Relaxed structures: Pbca HfO2(010) on Pmc21 AlGaN2(100) [wurtzite (11-20)]

1 cell of HfO2(010) on 1 of AlGaN2(100), with [100] along [001]; the film is strained by +4.2% and +1.0% in the plane and −2.3% along its normal. The learned potential PET-MAD placed the film on the substrate, for up to three pairs of terminations. DFT then relaxed up to 6 Å on each side of the interface, with the rest of the substrate held and the rest of the film rigid, and the same atoms of each slab alone.

The strained slab of Pbca HfO2(010) alone (16 Hf and 32 O atoms), relaxed in r2SCAN+rVV10:
48
Lattice="5.0877 0 0 0 5.4351 0 0 0 32" pbc="T T F"
O 1.015 0.473 6.636
O 3.559 4.964 6.636
Hf 2.662 0.972 7.62
Hf 0.118 4.465 7.621
O 3.954 2.579 8.383
O 1.409 2.858 8.383
O 4.039 0.021 9.032
O 1.496 5.416 9.032
Hf 0.194 1.619 9.8
Hf 2.737 3.817 9.8
O 2.115 2.05 10.724
O 4.658 3.386 10.724
O 4.682 0.696 11.543
O 2.138 4.74 11.543
Hf 2.747 1.144 12.456
Hf 0.203 4.292 12.456
O 1.434 2.638 13.323
O 3.979 2.796 13.323
O 1.453 0.075 13.808
O 3.998 5.362 13.808
Hf 0.141 1.572 14.676
Hf 2.685 3.863 14.676
O 3.299 2.037 15.595
O 0.754 3.4 15.592
O 0.755 0.682 16.406
O 3.299 4.755 16.404
Hf 2.685 1.145 17.325
Hf 0.142 4.291 17.323
O 3.999 2.641 18.192
O 1.454 2.795 18.191
O 3.979 0.078 18.676
O 1.435 5.357 18.677
Hf 0.204 1.572 19.544
Hf 2.749 3.864 19.544
O 2.134 2.026 20.462
O 4.678 3.412 20.462
O 4.656 0.668 21.282
O 2.113 4.77 21.283
Hf 2.735 1.096 22.202
Hf 0.192 4.34 22.204
O 1.494 2.703 22.976
O 4.038 2.734 22.976
O 1.408 0.138 23.632
O 3.954 5.299 23.634
Hf 0.11 1.745 24.379
Hf 2.654 3.691 24.381
O 3.579 2.277 25.394
O 1.033 3.163 25.391

The interface (12 Al, 12 Ga, 16 Hf, 24 N and 32 O atoms), relaxed in r2SCAN+rVV10:
96
Lattice="5.0877 0 0 0 5.4351 0 0 0 50.4" pbc="T T F"
N 3.234 1.844 6.64
N 0.689 3.591 6.641
Al 4.994 1.993 6.852
Al 2.449 3.441 6.855
N 0.597 0.937 8.208
Ga 2.554 0.9 8.157
Ga 0.01 4.534 8.158
N 3.14 4.497 8.21
Al 0.003 1.819 9.799
N 3.195 1.841 9.774
N 0.65 3.593 9.774
Al 2.546 3.615 9.8
Ga 2.547 0.913 11.348
Ga 0.003 4.521 11.348
N 0.588 0.94 11.352
N 3.132 4.494 11.352
Al 0 1.816 12.917
N 3.199 1.854 12.917
N 0.655 3.581 12.917
Al 2.544 3.619 12.917
N 0.58 0.944 14.488
Ga 2.542 0.915 14.488
N 3.124 4.491 14.488
Ga 5.086 4.52 14.488
Al 0 1.816 16.059
N 3.199 1.854 16.059
N 0.655 3.581 16.059
Al 2.544 3.619 16.059
N 0.58 0.944 17.629
Ga 2.542 0.915 17.629
N 3.124 4.491 17.629
Ga 5.086 4.52 17.629
Al 5.087 1.815 19.203
N 3.196 1.853 19.194
N 0.652 3.583 19.194
Al 2.542 3.62 19.203
N 0.578 0.939 20.779
Ga 2.536 0.917 20.754
N 3.122 4.496 20.779
Ga 5.08 4.519 20.754
N 3.196 1.864 22.309
N 0.652 3.572 22.309
Al 5.083 1.809 22.366
Al 2.539 3.626 22.366
Ga 2.521 0.921 23.836
Ga 5.065 4.515 23.836
N 0.582 0.909 23.944
N 3.126 4.527 23.944
O 3.23 1.967 25.202
O 0.686 3.469 25.202
Hf 0.109 1.603 25.971
Hf 2.653 3.833 25.972
O 1.444 0.112 26.772
O 3.988 5.324 26.772
O 1.434 2.648 27.355
O 3.978 2.788 27.355
Hf 2.739 1.15 28.163
Hf 0.196 4.285 28.163
O 4.672 0.681 29.073
O 2.128 4.754 29.072
O 2.133 2.026 29.901
O 4.677 3.409 29.901
Hf 0.193 1.574 30.811
Hf 2.737 3.861 30.811
O 3.969 0.079 31.679
O 1.424 5.356 31.678
O 3.987 2.644 32.164
O 1.443 2.792 32.163
Hf 2.674 1.145 33.031
Hf 0.13 4.29 33.031
O 0.744 0.682 33.948
O 3.289 4.754 33.95
O 3.289 2.037 34.76
O 0.745 3.399 34.761
Hf 0.132 1.573 35.678
Hf 2.675 3.863 35.68
O 1.444 0.078 36.547
O 3.989 5.359 36.547
O 1.424 2.64 37.032
O 3.969 2.796 37.031
Hf 2.739 1.146 37.9
Hf 0.194 4.29 37.899
O 4.667 0.694 38.817
O 2.123 4.744 38.817
O 2.103 2.053 39.639
O 4.646 3.385 39.638
Hf 0.182 1.622 40.559
Hf 2.725 3.814 40.558
O 4.027 0.017 41.332
O 1.484 5.42 41.331
O 3.944 2.581 41.989
O 1.398 2.856 41.987
Hf 2.644 0.974 42.736
Hf 0.1 4.462 42.735
O 1.023 0.445 43.746
O 3.568 4.995 43.749
